Relaxed structures from a DFT study of these cases:
- Ta (Im-3m)
- pseudomorphic Ta on bare θ-TaN(0001), ending in Ta

They can include metastable forms and reference structures, such as a clean host or a free molecule. Learned potentials proposed many of the starting structures, and made any amorphous part.

Whole layers (N3Ta5, net moment 1 μB), relaxed in r2SCAN+rVV10 with the first 3 atoms held:
8
Lattice="2.5375 -1.465 0 0 2.93 0 0 0 30.6" pbc="T T F"
Ta 0 0 2
N 0.846 1.465 3.44
Ta 0 0 4.88
N 0.846 1.465 6.322
Ta 0 0 7.767
N 0.846 1.465 9.186
Ta 0 0 10.644
Ta 0.846 1.465 13.134

Whole layers (N3Ta5, net moment 0.9 μB), relaxed in r2SCAN+rVV10 with the first 3 atoms held:
8
Lattice="2.5375 -1.465 0 0 2.93 0 0 0 30.6" pbc="T T F"
Ta 0 0 2
N 0.846 1.465 3.44
Ta 0 0 4.88
N 0.846 1.465 6.326
Ta 2.537 -1.465 7.767
N 0.846 1.465 9.197
Ta 2.537 -1.465 10.644
Ta 1.692 0 13.122

Whole layers (N3Ta5, net moment 1.1 μB), relaxed in r2SCAN+rVV10 with the first 3 atoms held:
8
Lattice="2.5375 -1.465 0 0 2.93 0 0 0 30.6" pbc="T T F"
Ta 0 0 2
N 0.846 1.465 3.44
Ta 0 0 4.88
N 0.846 1.465 6.328
Ta 0 0 7.766
N 0.846 1.465 9.193
Ta 0 0 10.653
Ta 0 0 13.388

Whole layers (N3Ta5, net moment 0.3 μB), relaxed in r2SCAN+rVV10 with the first 3 atoms held:
8
Lattice="2.5375 -1.465 0 0 2.93 0 0 0 30.6" pbc="T T F"
Ta 0 0 2
N 0.846 1.465 3.44
Ta 0 0 4.88
N 0.846 1.465 6.322
Ta 2.536 -1.462 7.767
N 0.844 1.469 9.183
Ta 0.009 2.914 10.655
Ta 1.269 0.731 13.042

Whole layers (N3Ta5), relaxed in PBEsol with the first 3 atoms held:
8
Lattice="2.5375 -1.465 0 0 2.93 0 0 0 30.6" pbc="T T F"
Ta 0 0 2
N 0.846 1.465 3.44
Ta 0 0 4.88
N 0.846 1.465 6.316
Ta 2.536 -1.462 7.755
N 0.844 1.469 9.166
Ta 0.01 2.913 10.63
Ta 1.269 0.733 13.006

Whole layers (N3Ta5), relaxed in rev-vdW-DF2 with the first 3 atoms held:
8
Lattice="2.5375 -1.465 0 0 2.93 0 0 0 30.6" pbc="T T F"
Ta 0 0 2
N 0.846 1.465 3.44
Ta 0 0 4.88
N 0.846 1.465 6.328
Ta 2.536 -1.462 7.78
N 0.844 1.469 9.203
Ta 0.009 2.914 10.681
Ta 1.265 0.738 13.079

Whole layers (N3Ta5), relaxed in RPBE with the first 3 atoms held:
8
Lattice="2.5375 -1.465 0 0 2.93 0 0 0 30.6" pbc="T T F"
Ta 0 0 2
N 0.846 1.465 3.44
Ta 0 0 4.88
N 0.846 1.465 6.344
Ta 2.536 -1.462 7.811
N 0.844 1.468 9.251
Ta 0.009 2.915 10.743
Ta 1.261 0.747 13.178

Whole layers (N3Ta6, net moment 0.3 μB), relaxed in r2SCAN+rVV10 with the first 3 atoms held:
9
Lattice="2.5375 -1.465 0 0 2.93 0 0 0 30.6" pbc="T T F"
Ta 0 0 2
N 0.846 1.465 3.44
Ta 0 0 4.88
N 0.846 1.465 6.321
Ta 2.536 -1.463 7.767
N 0.844 1.464 9.184
Ta 0.007 2.906 10.651
Ta 1.285 0.675 13.107
Ta 0.006 1.422 15.502

Whole layers (N3Ta6, net moment 0.4 μB), relaxed in r2SCAN+rVV10 with the first 3 atoms held:
9
Lattice="2.5375 -1.465 0 0 2.93 0 0 0 30.6" pbc="T T F"
Ta 0 0 2
N 0.846 1.465 3.44
Ta 0 0 4.88
N 0.846 1.465 6.32
Ta 0.002 0 7.767
N 0.849 1.465 9.181
Ta 2.53 1.465 10.65
Ta 0.003 1.465 13.093
Ta 0.019 0 15.454

Whole layers (N3Ta6, net moment 1.1 μB), relaxed in r2SCAN+rVV10 with the first 3 atoms held:
9
Lattice="2.5375 -1.465 0 0 2.93 0 0 0 30.6" pbc="T T F"
Ta 0 0 2
N 0.846 1.465 3.44
Ta 0 0 4.88
N 0.846 1.465 6.32
Ta 0 0 7.767
N 0.846 1.465 9.182
Ta 0 0 10.652
Ta 0.846 1.465 13.16
Ta 0 0 15.637

Whole layers (N3Ta6, net moment 1.6 μB), relaxed in r2SCAN+rVV10 with the first 3 atoms held:
9
Lattice="2.5375 -1.465 0 0 2.93 0 0 0 30.6" pbc="T T F"
Ta 0 0 2
N 0.846 1.465 3.44
Ta 0 0 4.88
N 0.847 1.465 6.327
Ta 0.002 0 7.768
N 0.848 1.465 9.197
Ta 0.002 0 10.645
Ta 1.693 0 13.129
Ta 0 0 15.602

Whole layers (N3Ta6, net moment 0.3 μB), relaxed in r2SCAN+rVV10 with the first 3 atoms held:
9
Lattice="2.5375 -1.465 0 0 2.93 0 0 0 30.6" pbc="T T F"
Ta 0 0 2
N 0.846 1.465 3.44
Ta 0 0 4.88
N 0.846 1.465 6.321
Ta 0.003 0 7.767
N 0.845 1.467 9.184
Ta 2.513 1.472 10.651
Ta 2.481 0.015 13.108
Ta 1.227 2.214 15.504

Whole layers (N3Ta6, net moment 1 μB), relaxed in r2SCAN+rVV10 with the first 3 atoms held:
9
Lattice="2.5375 -1.465 0 0 2.93 0 0 0 30.6" pbc="T T F"
Ta 0 0 2
N 0.846 1.465 3.44
Ta 0 0 4.88
N 0.846 1.465 6.325
Ta 0 0 7.768
N 0.846 1.465 9.189
Ta 0 0 10.65
Ta 0 0 13.418
Ta 0.846 1.465 15.903

Whole layers (N3Ta6, net moment 0.6 μB), relaxed in r2SCAN+rVV10 with the first 3 atoms held:
9
Lattice="2.5375 -1.465 0 0 2.93 0 0 0 30.6" pbc="T T F"
Ta 0 0 2
N 0.846 1.465 3.44
Ta 0 0 4.88
N 0.846 1.465 6.326
Ta 2.537 1.465 7.767
N 0.844 1.465 9.192
Ta 0.024 0 10.644
Ta 1.36 0 13.102
Ta 0.071 1.465 15.529

Whole layers (N3Ta6, net moment 0.4 μB), relaxed in r2SCAN+rVV10 with the first 3 atoms held:
9
Lattice="2.5375 -1.465 0 0 2.93 0 0 0 30.6" pbc="T T F"
Ta 0 0 2
N 0.846 1.465 3.44
Ta 0 0 4.88
N 0.846 1.465 6.32
Ta 2.536 -1.463 7.767
N 0.844 1.468 9.181
Ta 0.004 2.923 10.65
Ta 1.27 0.731 13.093
Ta 2.53 -1.453 15.453

Whole layers (N3Ta6), relaxed in PBEsol with the first 3 atoms held:
9
Lattice="2.5375 -1.465 0 0 2.93 0 0 0 30.6" pbc="T T F"
Ta 0 0 2
N 0.846 1.465 3.44
Ta 0 0 4.88
N 0.846 1.465 6.315
Ta 2.536 -1.463 7.755
N 0.844 1.468 9.164
Ta 0.004 2.923 10.624
Ta 1.259 0.749 13.057
Ta 2.518 -1.432 15.39

Whole layers (N3Ta6), relaxed in rev-vdW-DF2 with the first 3 atoms held:
9
Lattice="2.5375 -1.465 0 0 2.93 0 0 0 30.6" pbc="T T F"
Ta 0 0 2
N 0.846 1.465 3.44
Ta 0 0 4.88
N 0.846 1.465 6.327
Ta 2.536 -1.463 7.78
N 0.844 1.468 9.2
Ta 0.003 2.924 10.676
Ta 1.255 0.756 13.13
Ta 2.515 -1.426 15.492

Whole layers (N3Ta6), relaxed in RPBE with the first 3 atoms held:
9
Lattice="2.5375 -1.465 0 0 2.93 0 0 0 30.6" pbc="T T F"
Ta 0 0 2
N 0.846 1.465 3.44
Ta 0 0 4.88
N 0.846 1.465 6.343
Ta 2.537 -1.464 7.811
N 0.845 1.468 9.249
Ta 0.004 2.924 10.739
Ta 1.25 0.766 13.236
Ta 2.508 -1.414 15.651

Whole layers (N3Ta7, net moment 0.3 μB), relaxed in r2SCAN+rVV10 with the first 3 atoms held:
10
Lattice="2.5375 -1.465 0 0 2.93 0 0 0 30.6" pbc="T T F"
Ta 0 0 2
N 0.846 1.465 3.44
Ta 0 0 4.88
N 0.846 1.466 6.32
Ta 2.536 -1.462 7.767
N 0.844 1.469 9.181
Ta 0.004 2.925 10.649
Ta 1.273 0.731 13.096
Ta 0 0.009 15.529
Ta 1.271 0.737 17.891

Whole layers (N3Ta7, net moment 0.3 μB), relaxed in r2SCAN+rVV10 with the first 3 atoms held:
10
Lattice="2.5375 -1.465 0 0 2.93 0 0 0 30.6" pbc="T T F"
Ta 0 0 2
N 0.846 1.465 3.44
Ta 0 0 4.88
N 0.846 1.465 6.321
Ta 2.536 -1.462 7.767
N 0.844 1.469 9.182
Ta 0.005 2.922 10.65
Ta 1.278 0.724 13.088
Ta 0.007 0.002 15.534
Ta 1.279 -0.721 17.917

Whole layers (N3Ta7, net moment 0.3 μB), relaxed in r2SCAN+rVV10 with the first 3 atoms held:
10
Lattice="2.5375 -1.465 0 0 2.93 0 0 0 30.6" pbc="T T F"
Ta 0 0 2
N 0.846 1.465 3.44
Ta 0 0 4.88
N 0.846 1.465 6.321
Ta 2.536 -1.463 7.767
N 0.844 1.465 9.182
Ta 0.008 2.908 10.65
Ta 1.269 0.685 13.11
Ta 2.503 -0.023 15.586
Ta 1.229 2.167 17.971

Whole layers (N3Ta7, net moment 0.3 μB), relaxed in r2SCAN+rVV10 with the first 3 atoms held:
10
Lattice="2.5375 -1.465 0 0 2.93 0 0 0 30.6" pbc="T T F"
Ta 0 0 2
N 0.846 1.465 3.44
Ta 0 0 4.88
N 0.846 1.465 6.321
Ta 2.536 -1.463 7.767
N 0.844 1.464 9.184
Ta 0.004 2.904 10.65
Ta 1.278 0.675 13.103
Ta 2.535 -0.052 15.558
Ta 1.272 0.675 17.912

Whole layers (N3Ta7, net moment 0.3 μB), relaxed in r2SCAN+rVV10 with the first 3 atoms held:
10
Lattice="2.5375 -1.465 0 0 2.93 0 0 0 30.6" pbc="T T F"
Ta 0 0 2
N 0.846 1.465 3.44
Ta 0 0 4.88
N 0.846 1.465 6.321
Ta 2.536 1.463 7.767
N 0.844 1.465 9.182
Ta 0.008 0.022 10.649
Ta 1.272 -0.684 13.109
Ta 2.513 0.025 15.586
Ta 1.24 0.763 17.97

Whole layers (N3Ta7, net moment 0.3 μB), relaxed in r2SCAN+rVV10 with the first 3 atoms held:
10
Lattice="2.5375 -1.465 0 0 2.93 0 0 0 30.6" pbc="T T F"
Ta 0 0 2
N 0.846 1.465 3.44
Ta 0 0 4.88
N 0.846 1.465 6.324
Ta 0 0 7.767
N 0.846 1.465 9.19
Ta 0.027 0 10.642
Ta 1.373 0 13.115
Ta 0.122 1.465 15.591
Ta 0.147 0 17.956

Whole layers (N3Ta7, net moment 0.3 μB), relaxed in r2SCAN+rVV10 with the first 3 atoms held:
10
Lattice="2.5375 -1.465 0 0 2.93 0 0 0 30.6" pbc="T T F"
Ta 0 0 2
N 0.846 1.465 3.44
Ta 0 0 4.88
N 0.846 1.465 6.321
Ta 2.537 -1.463 7.767
N 0.845 1.468 9.182
Ta 0.007 2.921 10.65
Ta 1.275 0.72 13.087
Ta 2.537 1.462 15.533
Ta 2.529 0 17.915

Whole layers (N3Ta7, net moment 0.3 μB), relaxed in r2SCAN+rVV10 with the first 3 atoms held:
10
Lattice="2.5375 -1.465 0 0 2.93 0 0 0 30.6" pbc="T T F"
Ta 0 0 2
N 0.846 1.465 3.44
Ta 0 0 4.88
N 0.845 1.465 6.321
Ta 2.535 1.463 7.767
N 0.843 1.462 9.182
Ta 0.003 0.009 10.65
Ta 1.273 -0.726 13.089
Ta 2.536 1.458 15.535
Ta 1.268 0.716 17.918

Whole layers (N3Ta7, net moment 0.3 μB), relaxed in r2SCAN+rVV10 with the first 3 atoms held:
10
Lattice="2.5375 -1.465 0 0 2.93 0 0 0 30.6" pbc="T T F"
Ta 0 0 2
N 0.846 1.465 3.44
Ta 0 0 4.88
N 0.845 1.465 6.321
Ta 2.536 1.463 7.767
N 0.846 1.463 9.182
Ta 0.014 0.017 10.649
Ta 1.308 -0.708 13.11
Ta 1.3 0.717 15.586
Ta 0.04 1.446 17.97

Whole layers (N3Ta7, net moment 0.3 μB), relaxed in r2SCAN+rVV10 with the first 3 atoms held:
10
Lattice="2.5375 -1.465 0 0 2.93 0 0 0 30.6" pbc="T T F"
Ta 0 0 2
N 0.846 1.465 3.44
Ta 0 0 4.88
N 0.846 1.465 6.321
Ta 0.002 0 7.767
N 0.848 1.465 9.182
Ta 2.529 1.465 10.65
Ta 2.534 0 13.096
Ta 0.008 0 15.529
Ta 0.004 1.465 17.892

Whole layers (N3Ta7, net moment 0.3 μB), relaxed in r2SCAN+rVV10 with the first 3 atoms held:
10
Lattice="2.5375 -1.465 0 0 2.93 0 0 0 30.6" pbc="T T F"
Ta 0 0 2
N 0.846 1.465 3.44
Ta 0 0 4.88
N 0.846 1.465 6.327
Ta 2.536 1.465 7.767
N 0.848 1.465 9.196
Ta 0.023 0 10.643
Ta 1.471 0 13.13
Ta 1.414 1.465 15.571
Ta 1.405 0 17.926

Whole layers (N3Ta7, net moment 0.3 μB), relaxed in r2SCAN+rVV10 with the first 3 atoms held:
10
Lattice="2.5375 -1.465 0 0 2.93 0 0 0 30.6" pbc="T T F"
Ta 0 0 2
N 0.846 1.465 3.44
Ta 0 0 4.88
N 0.846 1.465 6.321
Ta 2.536 1.462 7.767
N 0.844 1.465 9.184
Ta 0.004 0.025 10.65
Ta 1.278 -0.676 13.103
Ta 2.535 0.051 15.558
Ta 1.269 -0.677 17.912

Whole layers (N3Ta7), relaxed in PBEsol with the first 3 atoms held:
10
Lattice="2.5375 -1.465 0 0 2.93 0 0 0 30.6" pbc="T T F"
Ta 0 0 2
N 0.846 1.465 3.44
Ta 0 0 4.88
N 0.846 1.465 6.315
Ta 2.536 -1.463 7.756
N 0.844 1.468 9.165
Ta 0.004 2.923 10.624
Ta 1.265 0.739 13.063
Ta 2.526 -1.445 15.473
Ta 1.259 0.749 17.808

Whole layers (N3Ta7), relaxed in rev-vdW-DF2 with the first 3 atoms held:
10
Lattice="2.5375 -1.465 0 0 2.93 0 0 0 30.6" pbc="T T F"
Ta 0 0 2
N 0.846 1.465 3.44
Ta 0 0 4.88
N 0.846 1.465 6.326
Ta 2.536 -1.463 7.78
N 0.844 1.468 9.201
Ta 0.003 2.925 10.676
Ta 1.263 0.743 13.136
Ta 2.523 -1.439 15.575
Ta 1.256 0.756 17.941

Whole layers (N3Ta7), relaxed in RPBE with the first 3 atoms held:
10
Lattice="2.5375 -1.465 0 0 2.93 0 0 0 30.6" pbc="T T F"
Ta 0 0 2
N 0.846 1.465 3.44
Ta 0 0 4.88
N 0.845 1.466 6.343
Ta 2.535 -1.462 7.812
N 0.843 1.469 9.25
Ta 0.001 2.926 10.739
Ta 1.253 0.757 13.241
Ta 2.51 -1.422 15.734
Ta 1.244 0.772 18.15
